Na2SCl4IBr (I4)

Na2SCl4IBr was derived from K2SCl4Br2 (I4/m; itself a constructed crystal) by replacing 50% of the Br by I in an ordered pattern, then replacing K by Na.

How was it computed?
We optimised the atoms and lattice with plane-wave r2SCAN in our DFT code, keeping the symmetry. We then ran the hybrid HSE06 (our DFT code) on the result.

Computing times, on virtual CPUs of a shared Intel Xeon server
Method | k-points | One run
r2SCAN (our DFT code) | 5×5×5 | 3.9 min on 1 CPU
r2SCAN+D3(BJ)-ATM+SOC (our DFT code) | 5×5×5 | 2.8 min on 2 CPUs
Hartree-Fock (VASP) | 3×3×3 | not given
HSE06 (our DFT code) | 3×3×3 | 2.8 min on 1 CPU
One run is the wall time to compute the 9-atom cell from scratch, at fixed geometry with those k-points, plus any analysis of its bands, orbitals and charges, which differs between methods.

An atom moved by 0.9 Å as the cell relaxed, so its bonds may not be those that it was built with. The cell's proportions changed by 28% as it relaxed. A machine-learned potential finds that this structure, once disturbed, distorts and gains at least 9 meV per atom. Spin-orbit coupling is left out of the properties listed below, though the crystal holds I. The formation energy's elemental references include the Br2 molecule, the I2 molecule and the S8 molecule.

Where are the atoms?
The crystal is tetragonal (I4). Its primitive cell in extended XYZ format, in Å:
9
Lattice="-3.8985 3.8985 4.3507 3.8985 -3.8985 4.3507 3.8985 3.8985 -4.3507" pbc="T T T"
S 0 0 0.075
Cl 0.508 2.279 0.033
Cl 3.39 1.619 4.384
Cl 5.518 0.508 0.034
Cl -1.619 3.39 4.384
Na 0 3.899 2.201
Na 3.899 0 2.201
I 0 0 2.915
Br 0 0 5.526

What does the calculation predict?
Property | r2SCAN | HSE06
Band gap (eV) | 2.09 | 2.78
Formation energy (eV/atom) | −0.955 | n/a
Volume per atom (Å³) | 29.39 | n/a
Long-wavelength refractive index | 2.04 | n/a

In r2SCAN the valence edge is mainly S p and Br p; the conduction edge is mainly I p and Br p. Hartree-Fock typically makes a semiconductor's gap 5.9 eV too wide. Hartree-Fock in the program VASP disagrees on the band gap, giving 9.25 eV. Local-orbital PBEsol+D3 in the program SIESTA disagrees on the volume per atom, giving 26.14 Å³.

What is known of its stability?
At 0 K, r2SCAN finds no imaginary vibration at the zone centre, though PBEsol in our DFT code finds it unstable against strain.